Relaxed structures: Zr4NiAg

Films of Zr4NiAg with (101) faces were cut to different thicknesses. Each has the bulk's composition, and bare surfaces. The in-plane lattice was held at the bulk's, and all atoms relaxed.

Zr4NiAg (P4/mcc), relaxed in PBEsol (VASP):
{"group": "P4/mcc", "cell": {"a": 6.622, "c": 5.25}, "sites": [["Ag", "2c", 0.5, 0.5, 0.25], ["Ni", "2a", 0, 0, 0.25], ["Zr", "8m", 0.1455, 0.3292, 0]]}

The (101) surface of Zr4NiAg (P4/mcc), 4.1 Å film, relaxed in r2SCAN (VASP):
12
Lattice="6.6749 0 0 0 8.5545 0 0 0 15.9163" pbc="T T F"
Zr 0.899 5.362 6.633
Ag 3.365 3.472 6.68
Zr 4.362 0.707 6.818
Ni 6.604 7.825 7.086
Zr 0.944 1.768 7.378
Zr 4.47 6.116 7.478
Zr 2.205 7.691 8.438
Zr 5.731 3.484 8.538
Ni 0.071 5.982 8.83
Zr 2.313 4.546 9.099
Ag 3.31 1.781 9.236
Zr 5.776 8.446 9.284

The (101) surface of Zr4NiAg (P4/mcc), 4.1 Å film, relaxed in PBEsol (VASP):
12
Lattice="6.6218 0 0 0 8.4504 0 0 0 15.9163" pbc="T T F"
Ag 3.337 3.425 6.698
Zr 0.879 5.249 6.658
Zr 4.32 0.696 6.822
Ni 6.555 7.716 7.074
Zr 0.947 1.742 7.383
Zr 4.428 6.038 7.484
Zr 2.194 7.601 8.432
Zr 5.675 3.447 8.534
Ni 0.067 5.924 8.842
Zr 2.302 4.493 9.094
Ag 3.285 1.764 9.219
Zr 5.743 8.391 9.259

The (101) surface of Zr4NiAg (P4/mcc), 6.2 Å film, relaxed in r2SCAN (VASP):
18
Lattice="6.6749 0 0 0 8.5545 0 0 0 17.9732" pbc="T T F"
Zr 4.701 0.89 6.614
Ag 3.334 3.567 6.56
Zr 0.855 5.57 6.705
Ni 6.552 7.835 7.112
Zr 1.036 1.673 7.371
Zr 4.397 6.237 7.454
Zr 5.705 3.496 8.541
Zr 2.217 7.683 8.843
Ag 3.407 1.801 8.987
Ni 6.633 6.078 8.987
Zr 2.217 4.473 9.13
Zr 5.705 0.106 9.432
Zr 4.397 5.919 10.52
Zr 1.036 1.929 10.602
Ni 6.552 4.322 10.862
Zr 0.855 6.587 11.268
Ag 3.334 0.035 11.413
Zr 4.701 2.712 11.36

The (101) surface of Zr4NiAg (P4/mcc), 6.2 Å film, relaxed in PBEsol (VASP):
18
Lattice="6.6218 0 0 0 8.4504 0 0 0 17.9732" pbc="T T F"
Ag 3.298 3.459 6.626
Zr 4.527 0.732 6.675
Zr 0.913 5.41 6.746
Ni 6.516 7.685 7.113
Zr 0.99 1.642 7.388
Zr 4.387 6.072 7.459
Zr 5.676 3.441 8.562
Zr 2.25 7.588 8.749
Ag 3.364 1.779 8.987
Ni 6.616 6.004 8.987
Zr 2.25 4.42 9.224
Zr 5.676 0.117 9.411
Zr 4.387 5.936 10.514
Zr 0.99 1.916 10.585
Ni 6.516 4.323 10.861
Zr 0.913 6.599 11.227
Ag 3.298 0.1 11.348
Zr 4.527 2.826 11.299

The (101) surface of Zr4NiAg (P4/mcc), 8.2 Å film, relaxed in r2SCAN (VASP):
24
Lattice="6.6749 0 0 0 8.5545 0 0 0 20.0301" pbc="T T F"
Zr 4.465 0.605 6.597
Ag 3.325 3.467 6.601
Zr 0.885 5.394 6.739
Ni 6.515 7.716 7.051
Zr 0.896 1.635 7.342
Zr 4.436 6.063 7.526
Zr 5.716 3.477 8.631
Zr 2.243 7.644 8.596
Ag 3.352 1.785 8.867
Ni 0 6.028 9.006
Zr 2.228 4.465 9.286
Zr 5.685 0.046 9.364
Zr 0.99 1.905 10.666
Zr 4.447 6.04 10.744
Ni 0 4.478 11.024
Ag 3.323 0.167 11.163
Zr 4.431 2.862 11.434
Zr 0.959 7.029 11.399
Zr 2.239 4.443 12.504
Zr 5.779 0.316 12.688
Ni 0.16 2.79 12.979
Zr 5.79 5.112 13.291
Zr 2.21 1.347 13.433
Ag 3.35 7.038 13.429

The (101) surface of Zr4NiAg (P4/mcc), 8.2 Å film, relaxed in PBEsol (VASP):
24
Lattice="6.6218 0 0 0 8.4504 0 0 0 20.0301" pbc="T T F"
Zr 4.404 0.603 6.653
Ag 3.282 3.416 6.65
Zr 0.884 5.283 6.784
Ni 6.453 7.596 7.082
Zr 0.886 1.614 7.366
Zr 4.382 5.981 7.551
Zr 5.655 3.428 8.635
Zr 2.201 7.561 8.609
Ag 3.313 1.769 8.896
Ni 6.608 5.955 9.027
Zr 2.21 4.418 9.304
Zr 5.636 0.057 9.376
Zr 0.985 1.871 10.654
Zr 4.412 5.96 10.727
Ni 0.014 4.423 11.004
Ag 3.308 0.159 11.134
Zr 4.421 2.817 11.421
Zr 0.967 6.95 11.395
Zr 2.24 4.397 12.48
Zr 5.736 0.314 12.664
Ni 0.168 2.782 12.948
Zr 5.738 5.095 13.246
Zr 2.218 1.324 13.377
Ag 3.34 6.962 13.38
